Relaxed structures from a DFT study of gaseous InMe(NEt2); name: (diethylamido)(methyl)indium

They can include metastable forms and fragments. An ion may have rearranged or come apart. Learned potentials proposed many of the starting structures.

The neutral form of InMe(NEt2) (5 C, 13 H, 1 In and 1 N atoms, doublet), relaxed in ωB97X-D3(BJ):
20
pbc="F F F"
In -0.859 1.652 0.675
C -0.183 3.172 -0.75
H -0.669 2.986 -1.721
H -0.432 4.184 -0.404
H 0.908 3.082 -0.872
C 1.948 -0.702 -0.856
C 0.468 -0.408 -1.119
N -0.34 -0.24 0.081
C -0.613 -1.48 0.78
C -1.547 -1.297 1.968
H 2.082 -1.632 -0.283
H 2.406 0.118 -0.278
H 2.503 -0.81 -1.802
H 0.396 0.509 -1.729
H 0.042 -1.22 -1.744
H -1.066 -2.211 0.077
H 0.322 -1.953 1.142
H -1.106 -0.623 2.722
H -1.751 -2.261 2.461
H -2.511 -0.867 1.65

The cation of InMe(NEt2) (5 C, 13 H, 1 In and 1 N atoms, charge +1, singlet), relaxed in ωB97X-D3(BJ):
20
pbc="F F F"
In -0.528 1.016 0.14
C -1.474 2.841 0.395
H -2.522 2.755 0.076
H -1.426 3.12 1.457
H -0.957 3.598 -0.212
C 0.702 0.094 -2.371
C 0.931 -1.042 -1.387
N 0.356 -0.69 -0.097
C 0.45 -1.623 1.017
C -0.221 -1.021 2.241
H 1.195 1.025 -2.027
H -0.381 0.277 -2.525
H 1.118 -0.122 -3.365
H 0.468 -1.971 -1.765
H 2.012 -1.236 -1.277
H -0.036 -2.578 0.75
H 1.509 -1.844 1.236
H 0.279 -0.081 2.548
H -0.179 -1.688 3.114
H -1.297 -0.829 2.053

The anion of InMe(NEt2) (5 C, 13 H, 1 In and 1 N atoms, charge -1, singlet), relaxed in ωB97X-D3(BJ):
20
pbc="F F F"
In -1.306 1.118 1.752
C -0.31 3.005 0.927
H -0.478 3.124 -0.161
H 0.786 2.98 1.091
H -0.705 3.906 1.433
C -0.136 0.333 -2.03
C 0.58 0.168 -0.677
N -0.29 -0.231 0.403
C -0.559 -1.647 0.446
C 0.577 -2.492 1.05
H -0.638 -0.603 -2.332
H -0.908 1.115 -1.947
H 0.567 0.617 -2.836
H 1.051 1.134 -0.424
H 1.424 -0.545 -0.819
H -0.801 -2.064 -0.56
H -1.465 -1.812 1.059
H 0.761 -2.176 2.09
H 0.331 -3.571 1.048
H 1.518 -2.36 0.489
